Relaxed structures: I41/amd LuVO4(110) on 4H SiC(10-10)

2 cells of LuVO4(110) on 2 of SiC(10-10), with [001] along [1-210]; the film is strained by +2.5% and −0.8% in the plane and −1.8% along its normal. The learned potential PET-MAD placed the film on the substrate, for up to three pairs of terminations. DFT then relaxed up to 6 Å on each side of the interface, with the rest of the substrate held and the rest of the film rigid, and the same atoms of each slab alone.

The strained slab of I41/amd LuVO4(110) alone (16 Lu, 64 O and 16 V atoms), relaxed in r2SCAN+rVV10:
96
Lattice="6.1479 0 0 0 10.0628 0 0 0 33.6" pbc="T T F"
O 3.152 0.755 7.375
O 2.631 4.353 7.375
O 0.078 5.787 7.375
O 5.705 9.384 7.375
V 4.428 0.038 8.229
V 1.354 5.07 8.229
Lu 1.354 0.038 8.479
Lu 4.428 5.07 8.479
O 5.469 1.064 9.195
O 0.313 4.044 9.195
O 2.395 6.095 9.195
O 3.387 9.075 9.195
O 1.791 1.606 9.874
O 3.991 3.502 9.874
O 4.865 6.637 9.874
O 0.917 8.533 9.874
Lu 5.965 2.554 10.736
Lu 2.891 7.586 10.736
V 2.891 2.554 10.777
V 5.965 7.585 10.777
O 3.971 1.634 11.7
O 1.81 3.476 11.698
O 0.897 6.665 11.7
O 4.884 8.507 11.698
O 0.263 0.958 12.259
O 5.519 4.152 12.256
O 3.337 5.99 12.259
O 2.445 9.184 12.256
V 1.354 0.038 13.191
Lu 4.428 0.038 13.178
Lu 1.355 5.07 13.178
V 4.428 5.069 13.191
O 2.443 0.962 14.128
O 3.34 4.141 14.123
O 5.517 5.993 14.128
O 0.266 9.172 14.123
O 4.878 1.623 14.658
O 0.906 3.479 14.652
O 1.804 6.655 14.658
O 3.98 8.51 14.652
Lu 2.893 2.554 15.603
V 5.966 2.554 15.589
V 2.892 7.585 15.589
Lu 5.967 7.585 15.603
O 0.908 1.707 16.573
O 4.872 3.405 16.566
O 3.982 6.739 16.573
O 1.798 8.437 16.566
O 3.332 0.889 17.035
O 2.445 4.223 17.026
O 0.258 5.92 17.035
O 5.519 9.255 17.026
Lu 1.355 0.038 17.998
V 4.428 0.038 18.011
V 1.354 5.069 18.011
Lu 4.428 5.07 17.998
O 5.517 0.962 18.948
O 0.266 4.141 18.943
O 2.443 5.993 18.948
O 3.34 9.172 18.943
O 1.804 1.623 19.478
O 3.98 3.479 19.472
O 4.878 6.655 19.478
O 0.906 8.51 19.472
V 2.892 2.554 20.409
Lu 5.967 2.554 20.423
Lu 2.893 7.585 20.423
V 5.966 7.585 20.409
O 3.965 1.629 21.348
O 1.816 3.477 21.348
O 0.891 6.66 21.348
O 4.89 8.508 21.348
O 0.274 0.959 21.931
O 5.502 4.141 21.93
O 3.348 5.99 21.931
O 2.428 9.172 21.93
V 1.356 0.038 22.85
Lu 4.431 0.041 22.904
Lu 1.357 5.072 22.904
V 4.43 5.07 22.85
O 2.443 0.993 23.754
O 3.345 4.123 23.764
O 5.517 6.024 23.754
O 0.271 9.154 23.764
O 4.93 1.527 24.477
O 0.859 3.587 24.479
O 1.856 6.558 24.477
O 3.933 8.618 24.479
Lu 2.895 2.553 25.176
Lu 5.969 7.585 25.176
V 5.968 2.556 25.445
V 2.894 7.588 25.445
O 1.09 1.835 26.3
O 4.696 3.273 26.301
O 4.164 6.866 26.3
O 1.622 8.304 26.301
